Relaxed structures from a DFT study of Pd on S's site in free-standing monolayer 1T-SnS2

They can include metastable forms and reference structures, such as a clean host or a free molecule. Learned potentials proposed many of the starting structures, and made any amorphous part.

A slab (PdS71Sn36, charge -2), relaxed in r2SCAN+rVV10:
108
Lattice="21.931 0 0 -10.9655 18.9928 0 0 0 19" pbc="T T F"
S -0.086 4.402 7.722
S 1.952 0.904 7.755
S 3.836 4.317 7.905
S 5.536 1.048 8.122
S -1.869 7.421 8.106
S 1.847 7.425 8.109
S -3.659 10.567 8.15
S -7.3 16.844 8.13
S 20.006 0.986 8.21
S 9.17 1.06 8.233
S 7.328 4.217 8.21
S 5.491 7.403 8.203
S 9.129 7.38 8.243
S 12.786 7.375 8.246
S 16.424 7.356 8.204
S 14.589 10.545 8.192
S -0.008 10.578 8.151
S 3.677 10.576 8.228
S 10.952 10.561 8.25
S -5.479 13.714 8.158
S -1.819 13.72 8.177
S 1.853 13.734 8.237
S 12.754 13.722 8.218
S -3.638 16.868 8.16
S 0.031 16.895 8.239
S 12.798 1.046 8.289
S 16.446 1.052 8.317
S 10.964 4.212 8.267
S 14.647 4.206 8.288
S 18.309 4.171 8.296
S 7.298 10.563 8.269
S 5.48 13.719 8.292
S 9.136 13.753 8.299
S 3.656 16.885 8.296
S 7.31 16.882 8.325
S 10.94 16.963 8.324
Sn 1.808 3.173 8.62
Sn 3.636 -0.002 9.524
Sn -0.027 6.31 9.49
Sn 5.448 3.12 9.611
Sn 3.605 6.314 9.59
Sn -1.831 9.492 9.602
Sn 1.813 9.504 9.632
Sn 16.447 9.495 9.639
Sn -7.316 12.669 9.646
Sn -3.659 12.66 9.624
Sn -5.485 15.829 9.616
Sn -3.649 18.976 9.642
Sn 10.976 -0.001 9.728
Sn 9.13 3.158 9.711
Sn -3.643 6.31 9.654
Sn 7.29 6.318 9.676
Sn 10.96 6.326 9.719
Sn 14.63 6.321 9.716
Sn 5.469 9.488 9.709
Sn 9.129 9.496 9.72
Sn 12.786 9.496 9.691
Sn 0 12.663 9.653
Sn 3.658 12.667 9.727
Sn 10.96 12.68 9.725
Sn -1.824 15.825 9.657
Sn 1.838 15.831 9.728
Sn -9.148 15.861 9.678
Sn 14.642 0.006 9.78
Sn 18.311 0.021 9.776
Sn 0.013 0.177 9.822
Sn -1.682 3.096 9.798
Sn 12.808 3.162 9.753
Sn 16.501 3.159 9.774
Sn 7.313 12.676 9.759
Sn 5.498 15.841 9.785
Sn 9.158 15.88 9.79
Pd 0.822 2.594 10.833
S 1.718 5.088 10.849
S 3.499 2.093 10.902
S 0.001 8.415 11.031
S -5.489 17.945 11.049
S 7.256 2.108 11.121
S 5.394 5.229 11.064
S -1.775 5.452 11.114
S 3.617 8.378 11.113
S -3.651 8.457 11.084
S 14.617 8.452 11.146
S -5.469 11.619 11.103
S -1.838 11.593 11.09
S 1.815 11.6 11.14
S -7.291 14.768 11.099
S -3.667 14.762 11.097
S -0.01 14.76 11.147
S -8.963 17.912 11.139
S -1.835 17.932 11.145
S 10.931 2.103 11.202
S 14.627 2.136 11.238
S 9.096 5.27 11.172
S 12.787 5.297 11.199
S 16.459 5.307 11.189
S 7.277 8.405 11.171
S 10.965 8.44 11.178
S 5.458 11.573 11.202
S 9.149 11.596 11.204
S 12.802 11.602 11.151
S 3.634 14.753 11.216
S 7.334 14.757 11.248
S 10.994 14.768 11.204
S 1.809 17.928 11.214
S 5.496 17.949 11.249
S 18.257 2.093 11.27
S 9.12 17.941 11.278

A slab (PdS71Sn36, charge -2, net moment 2 μB), relaxed in r2SCAN+rVV10:
108
Lattice="21.931 0 0 -10.9655 18.9928 0 0 0 19" pbc="T T F"
S 1.889 1.029 7.95
S 20.051 1.029 7.955
S 0.005 4.288 7.954
S 5.493 1.058 8.08
S 9.155 1.055 8.105
S 12.789 1.056 8.109
S 16.45 1.058 8.087
S 3.66 4.224 8.07
S 7.313 4.235 8.101
S 10.972 4.225 8.108
S 14.629 4.233 8.105
S 18.284 4.222 8.077
S -1.823 7.392 8.082
S 1.834 7.394 8.082
S 5.496 7.381 8.101
S 9.134 7.385 8.109
S 12.807 7.385 8.109
S 16.447 7.381 8.102
S -3.651 10.566 8.103
S 0.007 10.56 8.094
S 3.663 10.567 8.105
S 7.317 10.555 8.107
S 10.971 10.564 8.108
S 14.625 10.554 8.105
S -5.468 13.713 8.101
S -1.83 13.716 8.104
S 1.842 13.717 8.107
S 5.48 13.714 8.107
S 9.152 13.718 8.102
S 12.788 13.718 8.099
S -7.303 16.884 8.079
S -3.644 16.884 8.093
S 0.007 16.896 8.107
S 3.657 16.884 8.1
S 7.312 16.884 8.086
S 10.97 16.886 8.07
Sn 0.005 0.049 9.437
Sn -1.781 3.145 9.447
Sn 1.794 3.146 9.436
Sn 3.651 0.01 9.523
Sn 18.291 0.009 9.531
Sn 0.006 6.323 9.526
Sn 7.313 0.002 9.564
Sn 10.971 0.004 9.579
Sn 14.629 0.003 9.571
Sn 5.48 3.164 9.556
Sn 9.142 3.168 9.576
Sn 12.8 3.169 9.579
Sn 16.462 3.164 9.563
Sn -3.641 6.33 9.559
Sn 3.652 6.33 9.557
Sn 7.312 6.333 9.573
Sn 10.971 6.335 9.579
Sn 14.63 6.333 9.575
Sn -5.475 9.499 9.574
Sn -1.819 9.499 9.564
Sn 1.83 9.499 9.565
Sn 5.486 9.499 9.576
Sn 9.143 9.5 9.578
Sn 12.799 9.5 9.577
Sn -7.305 12.667 9.573
Sn -3.649 12.666 9.574
Sn 0.006 12.665 9.573
Sn 3.661 12.666 9.578
Sn 7.316 12.667 9.577
Sn 10.971 12.669 9.572
Sn -9.132 15.84 9.555
Sn -5.477 15.834 9.562
Sn -1.822 15.831 9.572
Sn 1.834 15.831 9.576
Sn 5.489 15.834 9.57
Sn 9.143 15.84 9.559
Pd 0.016 2.112 11.029
S 3.632 2.097 10.994
S 7.3 2.116 11.036
S 14.639 2.118 11.042
S 18.311 2.097 11.002
S -1.792 5.263 10.999
S 1.804 5.261 10.995
S 5.48 5.274 11.029
S 9.13 5.284 11.046
S 12.81 5.284 11.048
S 16.464 5.276 11.033
S -3.645 8.433 11.037
S 0.006 8.42 11.018
S 3.655 8.431 11.037
S 7.313 8.431 11.046
S 14.63 8.434 11.045
S -5.467 11.617 11.045
S -1.83 11.612 11.04
S 1.839 11.611 11.042
S 5.478 11.616 11.049
S 9.153 11.619 11.046
S 12.79 11.619 11.044
S -7.314 14.787 11.034
S -3.653 14.769 11.039
S 0.005 14.776 11.045
S 3.662 14.768 11.045
S 7.326 14.785 11.04
S 10.973 14.787 11.029
S -1.819 17.946 11.042
S 1.827 17.946 11.046
S -9.132 17.975 10.994
S -5.499 17.954 11.016
S 5.51 17.953 11.025
S 9.145 17.975 10.998
S 10.97 2.103 11.05
S 10.971 8.446 11.05

A slab (PdS71Sn36, charge +2), relaxed in HSE06:
108
Lattice="21.9573 0 0 -10.9787 19.0156 0 0 0 19" pbc="T T F"
S 3.793 4.303 7.931
S 18.165 4.303 7.934
S 10.979 16.749 7.929
S 1.81 1.068 8.026
S 20.147 1.068 8.028
S 0 4.204 8.028
S 5.499 1.061 8.093
S 9.154 1.057 8.146
S 12.804 1.057 8.147
S 16.459 1.062 8.095
S 7.361 4.235 8.1
S 10.979 4.229 8.137
S 14.598 4.235 8.103
S -1.838 7.4 8.097
S 1.838 7.4 8.096
S 5.519 7.425 8.1
S 9.161 7.401 8.128
S 12.798 7.401 8.129
S 16.44 7.425 8.103
S -3.661 10.567 8.148
S 0 10.566 8.147
S 3.662 10.568 8.147
S 7.322 10.562 8.135
S 10.979 10.55 8.127
S 14.636 10.562 8.136
S -5.486 13.729 8.145
S 5.487 13.729 8.145
S 9.137 13.693 8.098
S 12.821 13.693 8.098
S -7.318 16.893 8.092
S -3.657 16.901 8.144
S 3.658 16.902 8.145
S 7.318 16.893 8.093
S -1.828 13.734 8.162
S 1.829 13.734 8.162
S 0 16.901 8.162
Sn 2.041 3.291 9.245
Sn 19.917 3.291 9.248
Sn 10.979 18.772 9.244
Sn 5.564 3.175 9.519
Sn 16.395 3.175 9.522
Sn 0 6.37 9.527
Sn 3.702 6.4 9.52
Sn 18.256 6.399 9.522
Sn 9.117 15.779 9.517
Sn 12.841 15.779 9.516
Sn -7.291 19 9.522
Sn 7.292 19 9.524
Sn 9.169 3.17 9.59
Sn 12.789 3.17 9.591
Sn 10.979 6.342 9.592
Sn 7.342 6.351 9.565
Sn 14.616 6.351 9.567
Sn -5.5 9.524 9.591
Sn -1.83 9.527 9.59
Sn 1.831 9.527 9.589
Sn 5.501 9.524 9.59
Sn 9.152 9.506 9.59
Sn 12.806 9.506 9.591
Sn -7.31 12.659 9.588
Sn -3.654 12.68 9.609
Sn 0 12.684 9.616
Sn 3.655 12.68 9.608
Sn 7.311 12.659 9.588
Sn 10.979 12.651 9.563
Sn -5.473 15.836 9.585
Sn -1.824 15.843 9.615
Sn 1.824 15.843 9.615
Sn 5.474 15.836 9.586
Sn -3.642 19.007 9.586
Sn 0 19.01 9.608
Sn 3.643 19.007 9.587
Pd 0.002 2.114 10.519
S 3.575 2.143 10.897
S 18.384 2.143 10.9
S -1.813 5.192 10.901
S 1.814 5.192 10.899
S -9.218 18.017 10.896
S 9.219 18.017 10.897
S 7.297 2.115 11.026
S 14.661 2.115 11.028
S 5.461 5.265 10.971
S 9.139 5.281 11.036
S 12.819 5.281 11.038
S 16.497 5.265 10.973
S -3.651 8.43 11.03
S 0.001 8.417 11.022
S 3.652 8.43 11.028
S 7.314 8.443 11.036
S 14.644 8.443 11.037
S 10.979 8.452 11.044
S 9.153 11.63 11.034
S 12.805 11.631 11.035
S -7.333 14.808 11.025
S 7.334 14.808 11.025
S 10.979 14.824 10.968
S -5.519 17.976 11.018
S 5.519 17.976 11.019
S 10.979 2.113 11.055
S -5.49 11.621 11.055
S -1.829 11.611 11.061
S 1.83 11.611 11.06
S 5.491 11.62 11.054
S -3.667 14.796 11.059
S 0 14.79 11.071
S 3.668 14.795 11.059
S -1.839 17.963 11.059
S 1.839 17.963 11.059

A slab (PdS71Sn36, charge +1, net moment 1 μB), relaxed in HSE06:
108
Lattice="21.9573 0 0 -10.9787 19.0156 0 0 0 19" pbc="T T F"
S 1.792 1.055 7.943
S 20.165 1.054 7.944
S 0 4.329 7.857
S 10.978 16.747 7.873
S 5.485 1.063 8.024
S 16.473 1.063 8.025
S 3.659 4.249 8.007
S 18.299 4.248 8.008
S -1.857 7.427 8.037
S 1.857 7.426 8.038
S 0 10.588 8.044
S 9.138 13.695 8.031
S 12.819 13.695 8.031
S -7.326 16.904 8.024
S -3.664 16.911 8.049
S 3.664 16.911 8.05
S 7.326 16.904 8.025
S 9.146 1.064 8.053
S 12.812 1.064 8.053
S 7.311 4.229 8.053
S 10.979 4.228 8.058
S 14.647 4.229 8.054
S 5.491 7.397 8.056
S 9.148 7.391 8.061
S 12.81 7.391 8.061
S 16.466 7.397 8.056
S 10.979 10.547 8.055
S -3.668 10.578 8.061
S 3.668 10.578 8.062
S 7.316 10.554 8.062
S 14.641 10.554 8.061
S -5.496 13.738 8.057
S -1.834 13.748 8.055
S 1.834 13.748 8.055
S 5.496 13.737 8.058
S 0 16.914 8.055
Sn 10.978 18.811 9.164
Sn -1.82 3.201 9.308
Sn 1.821 3.201 9.305
Sn 0 6.386 9.435
Sn 3.671 0.004 9.463
Sn 7.321 0.002 9.497
Sn 10.979 0.005 9.506
Sn 14.637 0.003 9.497
Sn 18.287 0.004 9.463
Sn 5.493 3.167 9.493
Sn 9.15 3.17 9.506
Sn 12.808 3.17 9.506
Sn 16.465 3.167 9.494
Sn 7.32 6.339 9.51
Sn 10.979 6.336 9.512
Sn 14.637 6.339 9.51
Sn -3.669 6.367 9.498
Sn 3.669 6.367 9.498
Sn -5.489 9.514 9.516
Sn -1.829 9.539 9.502
Sn 1.828 9.539 9.502
Sn 5.488 9.514 9.517
Sn 9.148 9.498 9.514
Sn 12.81 9.498 9.513
Sn -7.312 12.662 9.509
Sn -3.658 12.69 9.51
Sn 0 12.695 9.502
Sn 3.658 12.69 9.511
Sn 7.312 12.662 9.51
Sn 10.979 12.653 9.492
Sn -5.482 15.848 9.497
Sn 5.482 15.848 9.498
Sn 9.126 15.798 9.452
Sn 12.831 15.798 9.451
Sn -1.828 15.855 9.506
Sn 1.828 15.855 9.507
S -9.239 18.022 10.824
S 9.239 18.022 10.824
S 3.6 2.115 10.872
S 7.302 2.11 10.95
S 18.358 2.115 10.874
S -1.756 5.298 10.941
S 1.754 5.297 10.942
S 5.462 5.272 10.946
S 16.495 5.272 10.946
S 0 8.478 10.929
S -7.333 14.809 10.945
S 7.333 14.809 10.945
S 10.979 14.813 10.903
S -5.517 17.968 10.937
S 5.517 17.968 10.938
S 10.979 2.114 10.958
S 14.655 2.11 10.95
S 9.141 5.276 10.96
S 12.816 5.277 10.96
S 7.314 8.447 10.965
S 10.979 8.447 10.964
S 14.644 8.447 10.964
S -3.65 8.456 10.962
S 3.65 8.455 10.962
S -5.489 11.63 10.967
S -1.831 11.641 10.958
S 1.83 11.64 10.959
S 5.489 11.629 10.968
S 9.152 11.624 10.957
S 12.805 11.625 10.957
S -3.667 14.804 10.958
S 0 14.802 10.958
S 3.666 14.804 10.958
S -1.838 17.967 10.955
S 1.838 17.967 10.955
Pd 0.003 3.344 11.143

A slab (PdS71Sn36, charge -1, net moment 1 μB), relaxed in HSE06:
108
Lattice="21.9573 0 0 -10.9787 19.0156 0 0 0 19" pbc="T T F"
S 1.915 0.945 7.798
S -0.053 4.356 7.794
S 3.831 4.325 7.894
S 5.535 1.058 8.084
S -1.865 7.424 8.099
S 1.855 7.431 8.088
S -3.661 10.573 8.139
S 0.005 10.587 8.131
S -5.483 13.728 8.139
S -1.818 13.74 8.149
S -7.312 16.858 8.1
S -3.637 16.894 8.129
S 20.031 0.998 8.18
S 9.173 1.064 8.178
S 12.817 1.059 8.228
S 7.351 4.232 8.156
S 10.996 4.226 8.215
S 14.666 4.215 8.246
S 5.51 7.42 8.157
S 9.161 7.402 8.197
S 12.814 7.39 8.21
S 16.466 7.375 8.189
S 3.677 10.579 8.181
S 7.328 10.58 8.217
S 10.976 10.573 8.211
S 14.631 10.561 8.173
S 1.847 13.744 8.185
S 5.496 13.739 8.23
S 12.79 13.744 8.192
S 9.154 13.765 8.249
S 0.019 16.911 8.184
S 3.667 16.906 8.231
S 16.456 1.056 8.263
S 18.362 4.173 8.288
S 7.313 16.892 8.265
S 10.966 16.991 8.297
Sn 1.859 3.186 8.795
Sn 3.624 0.004 9.465
Sn 5.477 3.145 9.54
Sn -0.017 6.305 9.465
Sn 3.635 6.338 9.542
Sn 10.984 0.002 9.65
Sn 9.148 3.167 9.64
Sn -3.636 6.325 9.633
Sn 7.314 6.335 9.613
Sn -5.479 9.509 9.609
Sn -1.823 9.501 9.576
Sn 1.823 9.509 9.586
Sn 5.487 9.507 9.643
Sn 12.813 9.511 9.644
Sn -7.314 12.687 9.61
Sn -3.657 12.679 9.59
Sn 0.004 12.679 9.603
Sn -1.826 15.849 9.602
Sn -9.148 15.876 9.638
Sn -5.491 15.856 9.576
Sn 1.838 15.851 9.65
Sn -3.661 19.009 9.581
Sn 14.65 0.005 9.697
Sn 18.319 0.013 9.71
Sn 12.824 3.169 9.681
Sn 16.513 3.16 9.722
Sn 10.983 6.339 9.657
Sn 14.655 6.332 9.667
Sn 9.152 9.512 9.658
Sn 3.664 12.681 9.652
Sn 7.327 12.691 9.683
Sn 10.982 12.696 9.67
Sn 5.5 15.854 9.699
Sn 9.164 15.892 9.726
Sn -0.009 0.151 9.777
Sn -1.708 3.09 9.762
S 3.48 2.142 10.807
S 1.759 5.103 10.808
Pd 0.653 2.5 10.913
S 7.273 2.115 11.042
S 5.43 5.247 10.996
S 0.018 8.426 10.983
S 3.638 8.407 11.045
S -3.655 8.48 11.047
S -1.826 11.617 11.037
S -7.29 14.78 11.049
S -3.66 14.795 11.037
S -5.5 17.988 10.982
S 10.956 2.115 11.108
S 9.124 5.282 11.088
S 12.801 5.294 11.119
S 16.48 5.308 11.128
S -1.782 5.437 11.069
S 7.307 8.43 11.089
S 10.979 8.452 11.104
S 14.647 8.466 11.087
S -5.478 11.627 11.051
S 1.823 11.61 11.064
S 5.479 11.599 11.11
S 9.155 11.609 11.121
S 12.826 11.622 11.088
S -0.009 14.785 11.067
S 3.647 14.778 11.117
S 11.007 14.788 11.131
S -8.986 17.926 11.073
S -1.842 17.959 11.061
S 1.813 17.955 11.116
S 14.621 2.124 11.15
S 18.265 2.087 11.201
S 7.32 14.77 11.153
S 9.107 17.945 11.206
S 5.477 17.953 11.15

A slab (PdS71Sn36), relaxed in HSE06:
108
Lattice="21.9573 0 0 -10.9787 19.0156 0 0 0 19" pbc="T T F"
S 1.869 1.04 7.954
S 20.097 1.039 7.957
S 0.006 4.269 7.955
S 5.502 1.062 8.071
S 9.156 1.061 8.09
S 12.814 1.061 8.092
S 16.466 1.062 8.075
S 3.659 4.226 8.061
S 7.322 4.23 8.087
S 10.985 4.229 8.094
S 14.65 4.229 8.092
S 18.316 4.222 8.072
S -1.83 7.404 8.072
S 1.841 7.404 8.072
S 5.494 7.396 8.087
S 9.155 7.399 8.092
S 12.816 7.398 8.094
S 16.476 7.394 8.091
S -3.655 10.568 8.091
S 0.006 10.571 8.085
S 3.667 10.568 8.091
S 7.325 10.569 8.095
S 10.985 10.569 8.094
S 14.644 10.568 8.094
S -5.484 13.735 8.09
S -1.825 13.737 8.09
S 1.836 13.737 8.091
S 5.496 13.736 8.093
S 9.157 13.742 8.092
S 12.811 13.741 8.09
S -7.312 16.898 8.072
S -3.651 16.905 8.084
S 0.006 16.907 8.091
S 3.663 16.905 8.087
S 7.323 16.898 8.076
S 10.984 16.919 8.071
Sn 0.005 0.057 9.431
Sn -1.777 3.144 9.434
Sn 1.794 3.149 9.417
Sn 3.654 0.009 9.498
Sn 7.321 0.002 9.534
Sn 10.985 0.003 9.542
Sn 14.648 0.002 9.537
Sn 18.314 0.01 9.502
Sn 5.486 3.169 9.526
Sn 9.152 3.172 9.541
Sn 12.818 3.172 9.543
Sn 16.485 3.167 9.533
Sn -3.645 6.335 9.531
Sn 0.005 6.33 9.498
Sn 3.657 6.336 9.526
Sn 7.322 6.34 9.538
Sn 10.985 6.342 9.542
Sn 14.648 6.339 9.542
Sn -5.481 9.509 9.542
Sn -1.821 9.509 9.535
Sn 1.833 9.509 9.534
Sn 5.493 9.51 9.542
Sn 9.155 9.512 9.542
Sn 12.815 9.511 9.543
Sn -7.314 12.684 9.542
Sn -3.654 12.68 9.541
Sn 0.006 12.68 9.54
Sn 3.665 12.681 9.543
Sn 7.326 12.684 9.544
Sn 10.984 12.685 9.542
Sn -9.145 15.861 9.531
Sn -5.484 15.853 9.534
Sn -1.824 15.85 9.539
Sn 1.836 15.85 9.54
Sn 5.496 15.854 9.537
Sn 9.155 15.862 9.534
S 3.625 2.111 10.946
S 1.811 5.253 10.947
Pd 0.019 2.121 11.046
S 7.313 2.117 10.984
S 10.983 2.117 10.992
S 14.653 2.116 10.988
S 18.34 2.109 10.954
S -1.799 5.259 10.952
S 5.481 5.277 10.979
S 9.15 5.285 10.99
S 12.817 5.285 10.992
S 16.487 5.278 10.984
S -3.648 8.447 10.986
S 0.007 8.44 10.971
S 3.66 8.445 10.985
S 7.322 8.451 10.99
S 10.984 8.455 10.993
S 14.647 8.453 10.992
S -5.484 11.624 10.992
S -1.823 11.621 10.988
S 1.835 11.621 10.989
S 5.495 11.623 10.993
S 9.155 11.627 10.992
S 12.814 11.628 10.992
S -7.318 14.803 10.986
S -3.656 14.796 10.988
S 0.005 14.793 10.99
S 3.667 14.795 10.99
S 7.329 14.802 10.989
S 10.985 14.809 10.984
S -9.154 17.998 10.951
S -5.496 17.971 10.97
S -1.828 17.964 10.988
S 1.838 17.964 10.99
S 5.507 17.97 10.974
S 9.167 17.998 10.954

A slab (PdS71Sn36, charge -2), relaxed in HSE06:
108
Lattice="21.9573 0 0 -10.9787 19.0156 0 0 0 19" pbc="T T F"
S 1.997 0.928 7.735
S -0.03 4.441 7.716
S 3.836 4.325 7.933
S 5.553 1.048 8.105
S -1.873 7.432 8.106
S 1.856 7.447 8.111
S -3.667 10.573 8.129
S 0.001 10.592 8.125
S -5.489 13.726 8.13
S -1.816 13.739 8.134
S -7.311 16.855 8.115
S -3.633 16.887 8.122
S 19.983 0.958 8.221
S 9.178 1.063 8.195
S 7.334 4.223 8.199
S 10.986 4.222 8.247
S 5.495 7.409 8.202
S 9.145 7.395 8.234
S 12.802 7.382 8.238
S 16.455 7.367 8.21
S 3.68 10.581 8.204
S 10.962 10.571 8.242
S 14.615 10.556 8.179
S 1.853 13.745 8.192
S 12.775 13.745 8.218
S 0.025 16.912 8.188
S 12.814 1.056 8.256
S 16.442 1.05 8.311
S 14.659 4.208 8.286
S 18.337 4.177 8.335
S 7.317 10.574 8.255
S 5.492 13.734 8.265
S 9.144 13.764 8.296
S 3.665 16.903 8.26
S 7.302 16.88 8.319
S 10.958 16.98 8.355
Sn 1.807 3.165 8.644
Sn 3.626 0.002 9.495
Sn -0.026 6.306 9.483
Sn 5.455 3.118 9.592
Sn 3.602 6.322 9.591
Sn -5.487 9.508 9.608
Sn -1.828 9.501 9.574
Sn 1.817 9.512 9.598
Sn -7.321 12.686 9.612
Sn -3.662 12.677 9.574
Sn 0 12.677 9.593
Sn -1.828 15.845 9.591
Sn -5.493 15.855 9.575
Sn -3.658 19.001 9.591
Sn 10.984 -0.001 9.665
Sn 14.649 0.004 9.737
Sn 9.137 3.16 9.671
Sn 12.819 3.165 9.716
Sn -3.635 6.321 9.665
Sn 7.295 6.323 9.654
Sn 10.973 6.333 9.689
Sn 14.652 6.326 9.698
Sn 5.475 9.497 9.679
Sn 9.141 9.506 9.693
Sn 12.803 9.507 9.664
Sn 3.661 12.678 9.673
Sn 7.321 12.688 9.726
Sn 10.975 12.7 9.706
Sn 1.837 15.849 9.66
Sn -9.151 15.887 9.676
Sn 5.499 15.851 9.743
Sn 18.319 0.012 9.768
Sn -1.69 3.081 9.84
Sn 16.518 3.154 9.774
Sn 9.162 15.902 9.785
Sn -0.007 0.183 9.862
S 3.534 2.097 10.87
Pd 0.877 2.643 10.893
S 1.736 5.144 10.856
S 5.42 5.24 11.037
S -3.673 8.503 11.049
S 0.011 8.46 10.992
S -5.479 11.629 11.044
S -1.834 11.624 11.026
S -3.656 14.784 11.025
S -5.467 17.963 10.993
S 7.286 2.102 11.072
S 10.947 2.107 11.135
S 9.118 5.277 11.122
S -1.786 5.548 11.125
S 3.628 8.413 11.077
S 7.3 8.423 11.126
S 10.973 8.448 11.132
S 14.638 8.47 11.102
S 1.814 11.62 11.072
S 5.467 11.591 11.144
S 12.825 11.613 11.106
S -7.28 14.759 11.054
S -0.016 14.779 11.063
S 3.633 14.77 11.143
S -8.9 17.88 11.134
S -1.834 17.945 11.066
S 1.801 17.946 11.137
S 14.601 2.127 11.192
S 12.79 5.296 11.151
S 16.464 5.318 11.168
S 9.152 11.598 11.159
S 7.313 14.751 11.201
S 11.008 14.773 11.178
S 5.459 17.943 11.197
S 18.209 2.063 11.277
S 9.065 17.916 11.284

A slab (PdS71Sn36, charge -2), relaxed in HSE06:
108
Lattice="21.9573 0 0 -10.9787 19.0156 0 0 0 19" pbc="T T F"
S 2.004 0.913 7.723
S -0.038 4.45 7.718
S 3.833 4.325 7.955
S 5.553 1.049 8.131
S -1.872 7.432 8.123
S 1.855 7.453 8.131
S -3.667 10.573 8.148
S -0.001 10.596 8.147
S -5.486 13.724 8.148
S -7.308 16.85 8.126
S -3.633 16.887 8.147
S 19.987 0.972 8.23
S 9.172 1.061 8.219
S 7.324 4.218 8.225
S 5.486 7.403 8.224
S 9.138 7.389 8.246
S 12.798 7.379 8.245
S 16.455 7.367 8.219
S 3.675 10.581 8.219
S 10.96 10.564 8.246
S 14.617 10.553 8.19
S -1.818 13.74 8.159
S 1.847 13.745 8.209
S 12.777 13.738 8.221
S 0.019 16.911 8.208
S 12.807 1.055 8.266
S 16.44 1.052 8.311
S 10.978 4.218 8.261
S 14.656 4.208 8.291
S 18.35 4.174 8.349
S 7.312 10.568 8.262
S 5.488 13.732 8.267
S 9.143 13.759 8.292
S 3.661 16.903 8.265
S 7.302 16.88 8.312
S 10.96 16.977 8.353
Sn 1.795 3.152 8.603
Sn -0.024 6.31 9.504
Sn -7.354 19.011 9.508
Sn 5.442 3.115 9.623
Sn 3.59 6.323 9.621
Sn -5.487 9.505 9.622
Sn -1.83 9.501 9.594
Sn 1.815 9.516 9.618
Sn -7.321 12.681 9.623
Sn -3.664 12.675 9.597
Sn -0.002 12.677 9.617
Sn -1.83 15.845 9.617
Sn -5.495 15.85 9.595
Sn -3.66 18.999 9.619
Sn 10.982 -0.001 9.684
Sn 14.649 0.005 9.74
Sn 9.131 3.159 9.693
Sn 12.817 3.164 9.723
Sn -3.635 6.319 9.674
Sn 7.288 6.32 9.673
Sn 10.969 6.331 9.699
Sn 14.65 6.325 9.704
Sn 5.471 9.497 9.693
Sn 9.138 9.503 9.699
Sn 12.801 9.504 9.671
Sn 3.66 12.68 9.685
Sn 7.319 12.687 9.725
Sn 10.972 12.695 9.705
Sn -9.154 15.879 9.677
Sn 1.837 15.85 9.674
Sn 5.5 15.853 9.741
Sn 18.322 0.014 9.763
Sn 16.52 3.154 9.774
Sn 9.162 15.9 9.777
Sn -0.001 0.177 9.872
Sn -1.679 3.081 9.868
S 3.521 2.081 10.896
Pd 0.94 2.659 10.882
S 1.729 5.169 10.89
S 0.007 8.464 11.011
S -1.837 11.623 11.049
S -3.661 14.782 11.05
S -5.473 17.958 11.013
S 7.28 2.1 11.098
S 5.412 5.238 11.061
S 9.115 5.277 11.139
S -1.788 5.545 11.138
S 3.627 8.421 11.097
S 7.298 8.424 11.139
S 10.97 8.446 11.14
S -3.676 8.499 11.064
S 14.634 8.467 11.111
S -5.484 11.624 11.06
S 1.815 11.624 11.091
S 12.82 11.61 11.111
S -7.286 14.753 11.065
S -0.015 14.781 11.085
S -8.902 17.867 11.141
S -1.834 17.945 11.091
S 1.806 17.948 11.15
S 10.948 2.108 11.151
S 14.603 2.127 11.195
S 12.788 5.294 11.159
S 16.462 5.314 11.173
S 5.469 11.595 11.152
S 9.149 11.597 11.16
S 3.638 14.774 11.15
S 7.313 14.752 11.196
S 11.004 14.77 11.175
S 5.464 17.945 11.193
S 18.211 2.062 11.28
S 9.062 17.911 11.282
